Relaxed structures from a DFT study of interstitial O in amorphous InGaZnO4 of low density (4.75 g/cm³)

They can include metastable forms and reference structures, such as a clean host or a free molecule. Learned potentials proposed many of the starting structures, and made any amorphous part.

A periodic cell (Ga24In24O97Zn24, charge -2), relaxed in HSE06:
169
Lattice="13.7735 0 0 0 13.7735 0 0 0 13.7735" pbc="T T T"
O 8.685 8.433 0.029
O 3.485 9.869 0.024
O 12.048 0.184 0.134
Ga 13.27 1.556 0.133
O 2.657 7.071 0.339
O 8.745 2.272 0.366
O 5.752 7.8 0.44
O 5.238 2.763 0.646
O 9.971 5.447 0.582
Ga 1.86 10.788 0.555
Ga 2.704 5.225 0.66
In 10.626 8.921 0.71
Ga 7.514 7.17 0.839
Zn 12.456 12.172 0.755
Zn 4.683 0.949 0.947
O 2.873 0.291 0.99
O 6.881 10.883 0.97
O 12.463 4.943 1.305
Zn 6.954 12.774 1.257
O 7.317 5.361 1.471
In 4.108 7.688 1.694
O 13.769 2.118 1.765
Zn 5.71 4.142 1.882
O 4.145 5.362 1.9
O 1.568 4.691 2.072
Ga 10.974 5.739 2.112
O 8.657 13.434 2.059
Ga 13.681 3.893 2.223
O 11.113 7.553 2.307
O 9.884 10.067 2.344
O 2.147 11.331 2.279
O 5.629 13.709 2.264
In 8.959 1.688 2.446
Zn 7.773 9.974 2.368
O 10.996 2.059 2.475
O 11.824 12.583 2.549
O 7.665 8.01 2.607
O 4.705 9.534 2.842
Zn 12.436 0.648 2.942
O 7.314 3.036 2.937
In 2.179 13.629 2.851
In 9.929 12.075 3.062
Zn 8.149 4.786 3.277
Ga 3.51 10.839 3.35
O 10.071 4.911 3.491
O 3.212 7.402 3.52
Zn 10.113 8.506 3.541
O 3.548 1.367 3.738
In 2.644 5.44 3.662
O 0.44 0.063 3.782
Ga 4.995 0.197 3.904
O 13.081 4.109 3.927
O 8.056 11.033 4.044
O 3.759 12.546 4.083
In 11.192 3.262 4.275
Ga 7.525 7.532 4.389
O 6.953 5.834 4.479
O 9.293 2.016 4.63
O 3.915 4.128 4.662
In 4.401 8.595 4.74
Zn 7.297 2.206 4.751
O 6.457 0.411 4.948
O 12.032 1.171 4.955
Zn 7.697 12.755 5
O 9.683 12.897 5.038
O 9.097 8.248 5.061
O 3.175 10.198 5.112
Ga 3.17 2.501 5.15
O 1.439 5.76 5.355
Ga 10.34 0.728 5.508
O 1.38 2.573 5.538
O 6.476 8.681 5.545
In 0.243 0.781 5.72
In 5.486 4.961 5.736
In 0.146 4.244 5.899
In 8.244 10.01 5.88
Zn 3.056 11.921 5.944
O 6.534 3.263 6.063
O 4.45 7.032 6.072
O 11.899 3.758 6.304
O 1.764 13.298 6.484
O 3.953 1.682 6.59
Zn 2.682 6.436 6.607
O 7.325 11.76 6.711
O 10.258 1.389 7.242
Zn 5.717 2.08 7.287
In 5.895 7.731 7.446
O 4.228 12.685 7.375
Ga 3.045 0.372 7.505
O 13.309 1.52 7.613
Ga 11.725 2.486 7.629
O 3.549 4.887 7.635
O 6.104 5.557 7.626
O 9.319 9.908 7.654
Ga 6.015 12.701 7.715
O 6.8 0.578 7.842
Zn 8.641 0.886 8.099
O 0.654 4.333 8.109
O 7.738 7.478 8.308
O 2.168 7.183 8.362
Zn 0.897 2.268 8.779
In 8.484 11.401 8.777
Ga 2.123 5.251 8.861
Ga 7.428 5.762 8.9
O 5.011 8.918 8.864
O 2.433 1.125 9.033
O 5.668 2.997 9.044
Ga 4.849 4.648 9.013
Zn 9.077 8.564 9.076
O 12.642 6.893 9.202
O 6.473 11.764 9.214
O 9.413 13.112 9.194
O 11.539 3.296 9.312
O 8.864 4.954 9.506
Zn 3.444 8.156 9.606
In 0.585 7.9 9.748
In 13.092 4.86 9.759
O 8.382 1.811 9.93
O 3.315 4.487 10.113
O 5.981 5.749 10.114
Zn 9.716 3.34 10.162
Ga 6.521 1.976 10.282
O 8.251 9.952 10.335
In 6.077 10.063 10.273
O 0.302 2.987 10.53
O 1.204 5.926 10.491
O 5.472 0.472 10.568
Zn 3.515 1.008 10.586
O 2.049 9.084 10.587
Ga 9.351 0.318 10.695
O 9.613 7.615 10.755
Zn 12.416 2.175 10.934
In 11.65 7.456 11.04
O 13.001 9.068 10.979
O 10.931 1.086 11.144
Zn 8.995 5.804 11.268
O 3.681 7.156 11.393
O 12.091 5.478 11.465
Ga 2.826 5.458 11.596
O 6.32 8.649 11.813
Zn 8.36 8.722 11.92
O 5.435 11.229 11.884
O 3.267 13.246 11.913
O 3.491 2.327 11.977
O 6.575 2.794 11.978
Zn 1.624 2.861 12.023
O 9.672 4.079 12.025
In 5.677 6.613 12.022
Ga 5.124 13.023 11.95
O 8.779 0.12 12.399
In 2.46 8.486 12.553
O 0.863 1.211 12.749
Ga 4.881 3.237 12.685
O 4.461 5.032 12.732
O 7.602 6.084 12.691
Ga 12.978 9.415 12.795
O 1.851 4.593 12.933
O 12.099 2.681 12.965
Zn 7.326 1.283 13.062
O 11.828 7.942 13.106
In 10.42 1.224 13.227
In 11.523 4.66 13.198
Ga 2.008 13.606 13.197
O 5.976 13.732 13.429
In 5.615 9.902 13.506
O 0.862 9.391 13.577
In 8.338 4.306 13.668
O 11.88 10.533 13.747
O 0.895 12.22 13.727
